Relaxed structures: amorphous SiO2/HfO2 with an oxide layer of 75% Eu and 25% P

Each slab has the added oxide between SiO2 below and HfO2 above. Learned potentials melted, quenched and relaxed it. DFT then relaxed only its middle, for up to 12 steps.

A slab (Eu6Hf24O110P2Si24), relaxed in r2SCAN:
166
Lattice="10.5 0 0 0 10.5 0 0 0 30" pbc="T T F"
O 2.996 5.014 5.232
O 5.366 3.873 5.633
O 5.246 6.572 5.573
Si 4.455 5.193 5.935
O 0.257 4.085 6.197
O 7.318 8.254 6.168
Si 1.819 4.564 6.3
O 7.016 1.911 6.372
O 10.146 8.079 6.522
Si 5.887 7.631 6.658
O 3.101 0.407 6.753
O 2.465 3.141 6.821
Si 5.922 2.995 6.893
O 4.772 8.794 6.91
O 1.563 6.036 6.963
Si 8.675 8.676 7.005
O 8.685 10.321 7.054
O 2.119 8.527 7.339
Si 8.118 1.306 7.406
Si 0.922 7.451 7.402
Si 3.167 1.871 7.501
O 9.255 2.443 7.517
Si 3.418 9.474 7.486
O 4.739 2.2 7.649
Si 10.026 3.853 7.65
O 4.248 5.209 7.593
O 6.521 4.073 7.984
O 6.17 6.789 8.031
O 9.201 5.213 8.05
O 8.483 7.932 8.431
Si 5.619 5.339 8.503
O 7.323 1.287 8.82
O 0.644 3.569 8.804
Si 9.276 6.598 8.949
O 0.328 7.123 8.896
O 2.486 1.594 8.957
O 3.622 9.763 9.089
Si 2.827 0.378 9.966
O 5.345 5.322 10.05
Si 8.232 1.115 10.242
O 9.274 2.359 10.249
Si 0.083 3.295 10.326
O 8.607 6.411 10.425
O 1.463 10.267 10.601
O 9.315 10.406 10.678
O 3.768 0.909 11.143
O 1.295 2.734 11.229
O 10.037 4.535 11.211
O 7.09 1.091 11.332
O 7.288 4.382 11.545
Si 5.66 4.711 11.518
O 4.734 3.386 11.627
Si 8.647 5.269 11.584
Si 0.172 10.23 11.57
Si 4.202 2.001 12.247
O 0.189 8.847 12.421
O 5.3 5.812 12.587
O 0.402 0.887 12.767
Si 1.289 2.291 12.793
Si 6.76 0.619 12.865
O 6.618 9.53 12.994
O 5.349 1.369 13.125
O 8.813 5.828 13.112
O 2.864 2.248 13.196
Eu 5.674 7.681 13.577
O 7.881 1.292 13.805
O 1.245 6.744 13.832
Si 0.429 8.095 13.831
O 0.516 3.213 13.88
Si 8.593 6.535 14.564
O 9.495 7.873 14.572
O 7.095 6.758 14.946
O 1.29 9.129 14.88
Eu 9.397 1.968 15.007
Eu 1.424 5.013 15.17
O 4.662 8.626 15.275
O 3.47 5.804 15.446
O 4.954 0.835 15.47
O 1.53 1.009 15.753
O 9.353 5.566 15.769
P 0.799 10.19 15.94
O 9.818 10.436 15.851
Si 5.223 9.918 16.091
O 8.045 3.562 16.643
O 10.489 3.618 16.647
Eu 3.091 7.85 16.727
Eu 3.516 1.578 16.86
P 9.207 4.454 16.872
Hf 4.258 4.789 16.929
O 6.589 9.845 16.99
O 2.588 3.709 17.13
O 1.216 6.476 17.051
O 5.344 3.16 17.192
O 1.207 9.525 17.274
O 4.122 9.855 17.382
O 4.842 6.578 17.57
O 9.443 5.053 18.332
O 2.186 1.124 18.792
Eu 0.895 3.044 18.83
Hf 0.487 6.689 18.831
Hf 5.919 9.824 18.837
O 10.032 1.153 18.991
O 7.073 8.066 19.019
O 9.846 8.414 18.999
O 4.957 1.263 19.074
O 4.365 4.665 19.081
O 6.91 4.912 19.106
Hf 5.798 3.154 19.154
O 1.901 8.025 19.33
O 4.644 8.344 19.27
Hf 0.737 10.02 19.276
Hf 5.764 6.575 19.411
O 1.57 5.214 19.669
O 7.47 10.283 20.147
O 7.478 2.765 20.166
Hf 3.398 1.244 20.492
Hf 8.776 1.306 20.545
Hf 8.428 4.856 20.5
Hf 8.458 8.301 20.459
O 2.21 2.887 20.669
Hf 3.169 4.618 20.653
Hf 3.323 8.485 20.663
O 9.798 6.454 20.766
O 2.1 10.128 20.782
O 9.829 3.18 20.947
O 4.706 3.054 21.007
O 4.303 6.511 20.999
O 7.285 6.534 20.953
O 9.901 10 21.028
O 4.62 10.074 21.067
O 8.694 8.295 22.647
O 3.43 1.306 22.661
O 8.681 1.306 22.651
O 3.431 4.785 22.66
O 8.681 4.784 22.652
O 3.443 8.295 22.656
O 0.721 8.293 22.847
O 5.97 8.294 22.844
O 0.711 1.297 22.857
O 5.959 1.296 22.856
O 0.711 4.79 22.858
O 5.96 4.79 22.856
Hf 4.843 3.044 23.147
Hf 10.094 3.042 23.14
Hf 4.855 6.543 23.138
Hf 10.107 6.541 23.134
Hf 4.854 10.044 23.14
Hf 10.107 10.043 23.132
Hf 2.184 1.294 24.248
Hf 7.437 1.295 24.239
Hf 2.186 4.79 24.247
Hf 7.438 4.79 24.24
Hf 2.192 8.292 24.241
Hf 7.444 8.293 24.232
O 3.48 3.045 24.629
O 8.731 3.044 24.62
O 3.489 6.542 24.611
O 8.739 6.542 24.602
O 3.488 10.046 24.612
O 8.739 10.046 24.601
O 1.037 3.042 24.67
O 6.289 3.044 24.669
O 1.047 6.546 24.665
O 6.299 6.548 24.66
O 1.047 10.04 24.663
O 6.3 10.041 24.662

A slab (Eu6Hf24O110P2Si24), relaxed in r2SCAN:
166
Lattice="10.5 0 0 0 10.5 0 0 0 30" pbc="T T F"
O 10.183 8.895 5.442
O 0.717 1.18 5.665
O 9.416 6.224 5.713
O 10.373 3.712 5.79
O 7.665 4.291 6.062
Si 0.645 10.102 6.137
O 4.187 0.811 6.16
O 5.076 3.48 6.205
Si 9.2 7.764 6.208
O 2.51 2.918 6.341
O 7.568 8.087 6.261
O 2.205 9.547 6.293
Si 9.216 4.729 6.366
Si 0.905 2.618 6.467
O 4.89 8.663 6.615
Si 3.995 2.358 6.734
Si 6.223 4.49 6.81
O 5.842 6.102 6.772
Si 3.746 9.859 6.833
Si 6.169 7.696 7.07
O 10.27 10.38 7.47
O 9.73 7.758 7.742
O 9.373 4.705 7.997
O 0.59 2.769 8.087
O 6.368 3.982 8.338
O 4.166 2.169 8.354
Si 9.988 9.17 8.484
O 3.679 10.112 8.453
O 6.127 0.39 8.635
O 6.428 7.874 8.694
Si 10.389 3.931 9.009
Si 4.596 0.791 9.116
O 0.977 9.071 9.104
O 8.571 9.499 9.161
Si 7.261 10.249 9.708
Si 6.287 4.388 9.919
O 0.634 5.07 9.915
O 9.544 2.965 10.026
O 6.846 5.91 10.196
Si 6.226 7.434 10.229
O 4.707 4.202 10.284
O 4.492 0.755 10.703
O 7.831 0.891 10.74
Si 1.096 8.976 10.75
O 6.746 9.002 10.742
O 7.139 3.386 10.86
O 4.845 7.204 11.048
O 1.654 7.448 10.966
Si 8.432 2.419 11.053
O 2.74 2.495 11.225
Si 1.218 5.9 11.233
O 2.089 10.232 11.163
Si 3.594 3.884 11.406
Si 3.094 0.932 11.544
O 10.215 9.179 11.536
O 2.574 5.094 11.573
O 9.098 2.364 12.522
O 0.221 5.911 12.511
Eu 8.239 9.084 12.648
Si 5.106 7.372 12.677
O 4.485 3.81 12.787
O 6.681 7.409 12.905
O 4.38 8.779 12.966
O 3.437 0.798 13.104
O 4.383 6.194 13.621
O 9.479 7.881 13.933
Si 3.912 9.98 13.924
O 8.901 0.227 14.004
Si 9.484 1.749 14.013
Si 10.357 6.505 14.02
P 4.319 4.666 14.09
O 0.54 1.559 14.478
O 5.29 0.078 14.647
O 2.984 4.347 14.688
O 9.368 5.378 14.669
Eu 0.451 9.597 14.68
O 2.725 9.43 14.818
O 5.578 4.413 14.903
O 1.125 7.013 14.878
O 8.762 2.774 15.088
O 6.167 8.465 15.633
Si 9.242 4.204 15.797
P 5.776 9.877 16.002
Eu 2.026 2.768 16.177
Eu 6.347 6.319 16.159
O 6.937 0.215 16.503
O 0.198 4.103 16.505
Eu 2.555 7.636 16.515
Eu 6.17 2.592 16.657
O 7.873 4.544 16.661
O 0.737 9.443 16.734
O 4.48 9.941 16.814
O 4.104 3.1 16.855
O 4.283 6.129 16.855
O 2.126 3.62 18.301
O 2.115 6.165 18.336
O 6.601 6.536 18.313
O 2.323 0.893 18.415
Hf 3.908 4.717 18.363
O 9.416 0.893 18.503
O 5.939 3.967 18.457
O 2.594 8.796 18.458
O 9.257 8.92 18.515
O 5.922 1.234 18.557
O 9.352 3.623 18.648
O 9.447 6.146 18.577
O 5.928 9.103 18.677
Hf 0.562 10.018 18.652
Hf 0.514 4.806 18.866
Hf 7.767 4.886 18.925
Hf 4.143 10.085 18.911
Hf 7.679 10.13 18.904
Hf 2.307 2.183 20
O 3.999 3.377 20.013
Hf 2.447 7.411 20.008
Hf 5.956 7.527 20.006
Hf 9.395 7.535 20.034
Hf 9.392 2.189 20.067
Hf 5.799 2.438 20.114
O 4.198 6.069 20.089
O 0.691 8.564 20.09
O 0.655 3.35 20.316
O 7.588 3.367 20.328
O 4.155 8.607 20.352
O 7.665 8.641 20.368
O 0.651 0.804 20.462
O 7.691 0.832 20.507
O 4.112 0.877 20.488
O 0.702 6.053 20.507
O 7.664 6.097 20.549
O 2.406 1.963 22.141
O 5.905 1.96 22.141
O 9.411 1.965 22.143
O 2.404 7.212 22.139
O 5.908 7.209 22.137
O 9.416 7.215 22.14
O 2.402 4.685 22.338
O 5.904 4.683 22.334
O 9.406 4.685 22.334
O 2.407 9.935 22.341
O 5.905 9.933 22.335
O 9.408 9.935 22.34
Hf 4.155 0.549 22.626
Hf 7.655 0.547 22.626
Hf 0.657 0.55 22.627
Hf 0.654 5.802 22.623
Hf 4.153 5.797 22.62
Hf 7.654 5.798 22.622
Hf 2.401 3.212 23.726
Hf 5.902 3.211 23.726
Hf 9.405 3.214 23.727
Hf 2.406 8.461 23.726
Hf 5.905 8.459 23.724
Hf 9.408 8.463 23.728
O 0.655 1.921 24.099
O 4.154 1.916 24.099
O 7.651 1.916 24.098
O 4.154 4.357 24.147
O 7.653 4.358 24.149
O 0.655 7.169 24.1
O 4.157 7.164 24.093
O 7.656 7.166 24.093
O 0.651 4.363 24.153
O 0.657 9.611 24.156
O 4.157 9.606 24.151
O 7.654 9.607 24.152

A slab (Eu6Hf24O110P2Si24), relaxed in r2SCAN:
166
Lattice="10.5 0 0 0 10.5 0 0 0 30" pbc="T T F"
O 1.71 0.561 5.436
O 2.025 3.406 5.563
O 2.77 6.049 5.825
O 9.518 6.581 5.815
O 8.828 3.955 5.874
O 4.935 7.755 5.939
O 2.35 8.626 5.943
O 10.242 9.147 5.909
Si 1.447 2 6.156
O 10.325 1.927 6.279
Si 1.227 9.735 6.279
O 7.623 1.511 6.384
Si 3.375 7.465 6.394
Si 2.111 4.739 6.539
O 7.717 8.217 6.49
Si 9.323 7.994 6.598
Si 8.882 2.516 6.651
Si 9.522 5.212 6.658
Si 6.15 8.318 6.91
O 0.576 4.932 7.038
O 5.924 9.937 7.002
Si 6.875 0.625 7.55
O 2.175 1.933 7.614
O 3.033 4.495 7.835
O 1.116 10.161 7.868
O 8.635 5.38 8.025
O 3.365 7.484 8.019
O 9.944 7.774 8.104
O 8.842 2.826 8.249
O 5.944 7.46 8.29
O 8.086 10.448 8.395
O 5.98 1.523 8.542
Si 1.67 0.915 8.766
Si 8.258 4.146 9.001
Si 4.543 7.228 9.108
O 6.67 3.954 9.224
Si 3.391 4.394 9.397
O 2.886 0.259 9.624
Si 5.821 2.666 9.665
O 4.291 3.093 9.717
O 4.268 5.74 9.748
Si 9.947 7.82 9.731
O 0.792 1.789 9.807
Si 8.292 10.293 10.014
O 9.547 9.334 10.205
O 0.998 7.696 10.251
O 2.108 4.078 10.354
O 8.932 6.786 10.38
O 4.728 8.208 10.377
O 8.651 3.862 10.6
O 6.915 9.65 10.6
O 8.677 1.162 10.778
Si 1.474 2.697 10.992
O 6.455 2.35 11.121
Si 3.048 0.268 11.242
Si 8.07 2.521 11.396
Si 5.552 9.231 11.399
O 4.593 0.011 11.627
O 2.576 1.743 11.729
Eu 7.14 6.668 11.69
Si 1.58 8.041 11.725
O 2.14 9.597 11.909
O 0.366 3.098 12.071
O 2.663 7.021 12.252
O 5.984 8.396 12.695
O 10.327 5.51 12.827
O 0.304 8.152 12.783
O 8.28 2.614 12.986
O 5.917 5.652 13.138
Si 0.545 4.146 13.312
Si 9.972 6.934 13.53
O 8.371 7.127 13.481
Eu 3.708 5.585 13.554
O 2.036 4.198 13.801
Si 8.857 2.565 14.485
O 10.185 3.524 14.593
O 9.523 1.081 14.862
Eu 6.447 6.982 14.94
O 0.142 6.987 14.983
Eu 1.74 9.073 14.968
O 3.419 7.081 15.105
O 2.001 0.807 15.469
O 5.278 1.462 15.481
O 7.855 2.925 15.649
O 5.125 5.011 15.601
O 10.05 9.467 15.945
P 9.342 0.275 16.227
O 3.318 3.337 16.172
O 3.692 9.363 16.182
O 8.117 7.032 16.413
O 7.856 0.115 16.485
Hf 3.764 0.772 16.51
Eu 1.152 2.628 16.571
P 4.419 4.239 16.696
Hf 6.638 1.826 16.804
Hf 10.134 7.409 16.898
Hf 3.576 7.526 17.023
O 1.566 8.029 16.96
O 5.595 7.512 17.126
O 9.992 1.105 17.352
O 5.444 3.421 17.526
O 3.714 5.281 17.654
O 5.418 0.491 17.901
O 2.571 1.627 17.947
O 10.307 5.728 17.863
Hf 7.224 7.19 18.239
O 9.128 8.298 18.421
O 7.133 5.318 18.635
O 7.438 1.87 18.823
O 0.267 3.269 18.816
O 3.118 7.218 19.066
O 3.232 10.005 19.372
Hf 6.453 0.179 19.563
Hf 9.951 5.07 19.642
O 6.93 8.76 19.587
O 3.759 3.358 19.713
Hf 3.166 5.216 19.725
Hf 2.975 1.479 19.849
Hf 9.643 1.955 19.786
Eu 6.316 3.828 19.906
O 0.609 8.752 20.137
O 8.681 3.6 20.324
Hf 2.491 8.568 20.301
O 8.662 6.545 20.367
Hf 9.172 8.581 20.352
O 8.485 0.223 20.465
O 1.08 1.139 20.487
O 1.262 5.62 20.471
O 4.903 0.941 20.571
O 4.824 5.689 20.562
O 2.998 2.174 22.128
O 6.499 2.181 22.133
O 9.992 2.178 22.122
O 3.007 7.422 22.123
O 6.514 7.429 22.127
O 9.998 7.423 22.118
O 3.004 4.895 22.324
O 6.503 4.901 22.33
O 10.002 4.895 22.32
O 3.006 10.147 22.315
O 10 10.15 22.312
O 6.504 10.151 22.322
Hf 1.251 0.762 22.601
Hf 4.754 0.765 22.613
Hf 8.252 0.769 22.607
Hf 1.253 6.008 22.605
Hf 4.754 6.013 22.612
Hf 8.256 6.016 22.609
Hf 2.999 3.424 23.715
Hf 6.501 3.431 23.72
Hf 9.999 3.425 23.711
Hf 3.005 8.676 23.706
Hf 6.509 8.678 23.712
Hf 10.004 8.677 23.702
O 1.244 2.128 24.076
O 4.747 2.131 24.089
O 8.252 2.135 24.085
O 1.251 4.571 24.139
O 4.748 4.574 24.144
O 8.253 4.579 24.14
O 1.253 7.38 24.071
O 4.759 7.381 24.082
O 8.263 7.385 24.084
O 1.254 9.822 24.126
O 4.754 9.822 24.136
O 8.256 9.829 24.134

A slab (Eu6Hf24O110P2Si24), relaxed in r2SCAN:
166
Lattice="10.5 0 0 0 10.5 0 0 0 30" pbc="T T F"
O 8.546 9.016 5.479
O 9.991 1.163 5.676
O 8.214 6.169 5.709
O 1.482 3.083 6.105
O 9.409 3.753 6.122
Si 7.879 7.685 6.243
Si 9.007 10.452 6.231
O 6.736 4.058 6.305
O 7.59 0.715 6.448
O 2.165 5.665 6.388
O 6.249 7.796 6.398
Si 10.462 2.546 6.466
Si 8.198 4.75 6.552
O 4.088 3.887 6.725
O 3.49 7.952 6.692
Si 2.477 4.132 6.873
O 5.176 10.099 6.914
Si 4.969 8.501 7.136
Si 2.273 7.023 7.286
O 0.841 7.789 7.336
Si 5.566 3.624 7.354
Si 6.334 0.602 7.466
O 9.816 9.944 7.556
O 5.664 2.043 7.666
O 8.616 7.689 7.681
O 10.492 2.224 8.048
Si 10.016 8.405 8.057
O 8.33 4.993 8.169
O 2.137 4.033 8.458
O 4.992 8.235 8.725
O 6.987 0.029 8.831
O 5.89 4.426 8.753
O 2.608 6.528 8.811
Si 7.31 4.896 9.433
Si 0.075 1.535 9.504
O 1.517 0.79 9.612
Si 1.932 5.232 9.558
O 10.274 8.27 9.647
O 4.305 0.144 9.816
O 9.344 0.562 9.909
O 0.41 5.721 9.891
O 7.159 6.402 10.027
Si 4.369 8.969 9.999
Si 7.816 0.116 10.223
O 2.72 8.952 10.181
Si 2.738 0.088 10.367
O 7.781 3.744 10.424
O 0.053 2.676 10.665
Si 0.136 7.107 10.748
O 7.777 9.075 10.792
O 2.538 4.746 10.99
Si 7.707 7.48 11.107
O 7.232 1.26 11.255
O 5.108 8.425 11.296
O 9.184 6.896 11.549
Si 7.315 2.851 11.711
O 1.235 7.372 11.836
O 2.84 0.479 11.932
Si 10.224 2.746 12.244
O 6.124 3.534 12.483
Si 2.151 4.316 12.507
O 6.911 7.159 12.504
O 8.682 3.046 12.651
O 3.003 2.942 12.772
O 0.539 4.063 12.769
Si 5.504 8.03 12.851
O 0.205 1.412 12.984
Si 3.366 1.395 13.151
O 4.359 7.171 13.539
O 5.976 9.352 13.599
O 4.861 1.396 13.688
O 2.614 5.213 13.741
Eu 8.586 5.761 13.791
Eu 2.098 7.558 13.853
Eu 4.864 4.261 14.191
O 0.342 9.627 14.229
Si 0.713 0.691 14.358
O 2.381 0.929 14.387
O 0.031 6.837 14.549
Hf 6.273 0.366 14.828
O 6.601 5.296 14.904
O 7.994 7.378 15.215
O 8.159 10.134 15.333
Hf 9.579 8.559 15.497
O 0.327 1.541 15.678
O 2.428 8.859 15.801
O 6.96 2.01 15.853
O 9.016 4.804 15.87
O 4.391 3.073 16.039
Eu 0.704 5.043 16.155
O 2.518 6.42 16.157
O 5.112 10.457 16.328
Hf 7.452 5.897 16.607
Eu 2.786 1.625 16.691
P 2.926 7.779 16.764
Eu 8.878 1.143 16.901
O 9.843 7.026 17.029
O 4.422 7.823 17.007
O 10.219 9.599 17.105
Hf 5.896 2.805 17.4
O 1.776 3.393 17.641
O 6.195 4.721 17.628
Hf 5.674 9.262 17.818
O 6.939 7.62 17.905
O 7.867 2.752 18.232
O 2.232 7.899 18.186
O 7.219 0.035 18.252
O 2.161 0.27 18.383
O 0.562 5.527 18.415
P 9.948 6.561 18.482
O 4.464 1.791 18.596
O 8.615 5.823 18.798
Hf 0.678 9.502 18.831
O 9.832 0.311 19.428
O 10.162 7.727 19.421
O 4.557 9.52 19.392
Hf 1.491 3.805 19.566
O 4.947 6.858 19.739
O 10.127 3.478 19.817
Hf 6.867 7.047 19.834
Hf 3.416 0.602 19.899
Hf 8.232 3.715 19.933
Hf 8.012 0.223 20.068
Hf 3.124 7.318 20.08
O 2.186 5.582 20.417
O 2.118 2.097 20.469
O 7.231 8.92 20.524
O 2.043 9.084 20.495
O 7.302 2.002 20.593
O 7.092 5.261 20.613
O 3.287 0.246 22.169
O 8.539 0.248 22.178
O 3.285 3.75 22.171
O 8.536 3.751 22.178
O 3.287 7.249 22.17
O 8.538 7.247 22.177
O 0.759 0.254 22.369
O 6.011 0.256 22.369
O 0.757 3.753 22.366
O 6.01 3.755 22.369
O 0.76 7.252 22.368
O 6.012 7.255 22.371
Hf 1.873 2.004 22.654
Hf 7.125 2.004 22.661
Hf 1.874 5.503 22.654
Hf 7.126 5.504 22.663
Hf 1.875 9.003 22.655
Hf 7.127 9.004 22.662
Hf 4.538 0.252 23.755
Hf 9.791 0.253 23.761
Hf 4.538 3.753 23.755
Hf 9.791 3.752 23.76
Hf 4.538 7.253 23.756
Hf 9.79 7.252 23.76
O 3.243 2.001 24.125
O 8.495 2.004 24.134
O 3.245 5.504 24.126
O 8.496 5.505 24.136
O 3.245 9.001 24.127
O 8.497 9 24.135
O 0.436 2.004 24.182
O 5.684 2.003 24.183
O 0.438 5.502 24.181
O 5.685 5.503 24.183
O 0.437 9.004 24.181
O 5.685 9.005 24.182

A slab (Eu6Hf24O110P2Si24), relaxed in r2SCAN:
166
Lattice="10.5 0 0 0 10.5 0 0 0 30" pbc="T T F"
O 1.194 2.421 5.303
O 9.444 0.815 5.662
O 3.773 2.955 5.728
O 1.853 4.984 5.686
O 1.628 7.661 5.781
O 5.391 8.342 5.937
Si 2.246 3.444 6.021
O 3.962 6.274 6.007
O 7.312 9.922 5.962
O 5.031 0.62 6.077
Si 0.433 1.247 6.125
O 1.341 10.381 6.082
O 9.752 8.802 6.251
Si 2.404 6.354 6.376
O 6.418 5.698 6.508
Si 0.856 8.887 6.519
Si 8.786 10.09 6.514
Si 4.861 2.137 6.635
O 6.269 3.005 6.647
Si 5.823 9.786 6.551
Si 5.295 6.881 6.651
Si 6.443 4.4 7.5
O 0.125 1.775 7.628
O 2.088 3.343 7.62
O 2.34 6.485 8.005
O 1.108 8.76 8.117
O 8.699 10.322 8.13
O 4.353 1.982 8.186
O 5.719 9.681 8.179
O 5.27 7.155 8.252
O 5.158 4.375 8.496
O 7.704 4.504 8.531
Si 0.986 2.712 8.608
Si 1.553 7.498 9.018
Si 5.941 8.342 9.108
Si 4.399 3.192 9.254
O 0.121 3.906 9.255
O 7.536 8.476 9.476
Si 8.104 10.022 9.612
O 1.58 1.674 9.717
O 0.445 6.582 9.752
O 3.077 3.869 9.902
O 6.908 0.522 10.087
O 2.616 8.092 10.07
Si 7.73 4.448 10.197
Si 0.12 5.114 10.351
O 5.161 2.52 10.488
O 5.225 8.354 10.555
O 7.75 2.892 10.663
O 9.075 5.133 10.809
O 9.197 10.221 10.796
O 6.429 5.154 10.862
Si 6.547 1.828 10.971
Si 1.907 1.255 11.22
O 2.869 10.458 11.369
Si 2.783 4.081 11.488
O 1.237 4.691 11.514
Si 2.521 8.832 11.489
O 2.594 2.51 12.046
O 1.037 8.581 11.985
O 0.573 0.967 12.069
O 4.015 4.904 12.087
Si 5.244 8.263 12.186
Si 9.578 0.236 12.296
Si 5.629 5.263 12.306
O 6.248 1.622 12.523
O 3.598 8.319 12.585
O 5.732 6.829 12.707
O 5.868 9.506 12.907
O 8.929 1.464 13.083
O 9.612 9.493 13.317
O 6.291 4.376 13.43
O 10.1 6.831 13.421
Si 0.205 8.283 13.369
Eu 4.555 0.573 13.69
Eu 0.431 2.759 13.786
Eu 7.329 2.637 14.226
O 2.212 4.099 14.201
O 9.22 3.848 14.368
O 1.248 8.58 14.581
O 2.031 1.188 14.676
O 3.2 6.259 14.896
Eu 9.328 5.893 15.235
O 5.66 1.536 15.327
P 2.415 5.026 15.369
Hf 2.943 8.173 15.38
O 4.234 9.625 15.398
O 1.037 5.392 16.009
P 1.505 1.19 16.122
O 0.403 0.125 16.258
O 0.745 2.549 16.298
O 9.175 7.81 16.319
O 3.235 4.41 16.525
Eu 4.798 0.586 17.12
O 2.604 0.957 17.126
O 9.005 4.564 17.116
O 2.656 7.929 17.244
Hf 9.712 9.357 17.21
O 8.137 10.422 17.632
Hf 0.317 4.121 17.808
Hf 3.814 4.152 18.448
O 4.827 2.472 18.488
O 1.988 3.178 18.779
O 5.587 5.153 18.819
O 0.733 5.884 18.789
O 0.398 8.882 18.76
Eu 7.741 4.327 18.997
Hf 2.026 7.471 19.03
O 5.61 9.931 18.961
Hf 7.442 0.212 19.458
O 7.203 2.148 19.497
O 9.888 3.763 19.486
O 3.353 6.043 19.558
O 2.884 8.896 20.123
O 8.511 5.939 20.242
O 8.887 9.836 20.392
Hf 5.397 2.346 20.585
Hf 2.151 2.437 20.636
O 3.826 3.723 20.567
Hf 10.321 5.548 20.634
O 3.749 1.051 20.666
Hf 5.027 5.803 20.67
Hf 0.221 9.447 20.713
Hf 4.613 9.572 20.714
O 0.792 7.472 21.046
O 5.607 7.678 21.011
O 1.076 0.7 21.108
O 6.22 0.491 21.214
O 6.272 4.16 21.182
O 1.181 4.08 21.286
O 4.972 2.351 22.818
O 10.223 2.352 22.817
O 4.971 5.854 22.817
O 10.221 5.854 22.815
O 4.971 9.351 22.816
O 10.222 9.354 22.815
O 2.251 2.345 23.013
O 7.5 2.346 23.013
O 2.25 5.843 23.012
O 7.5 5.844 23.014
O 2.25 9.345 23.012
O 7.5 9.345 23.012
Hf 1.137 0.595 23.301
Hf 6.387 0.594 23.3
Hf 1.137 4.095 23.3
Hf 6.387 4.096 23.302
Hf 1.138 7.595 23.299
Hf 6.387 7.595 23.301
Hf 3.723 2.344 24.402
Hf 8.974 2.345 24.402
Hf 3.722 5.844 24.402
Hf 8.974 5.845 24.401
Hf 3.723 9.343 24.4
Hf 8.973 9.345 24.401
O 2.578 0.594 24.827
O 5.019 0.597 24.773
O 7.828 0.595 24.825
O 10.269 0.6 24.774
O 2.577 4.094 24.827
O 5.018 4.099 24.773
O 7.828 4.095 24.829
O 10.269 4.1 24.771
O 2.578 7.593 24.825
O 5.018 7.599 24.774
O 7.829 7.595 24.826
O 10.269 7.6 24.771
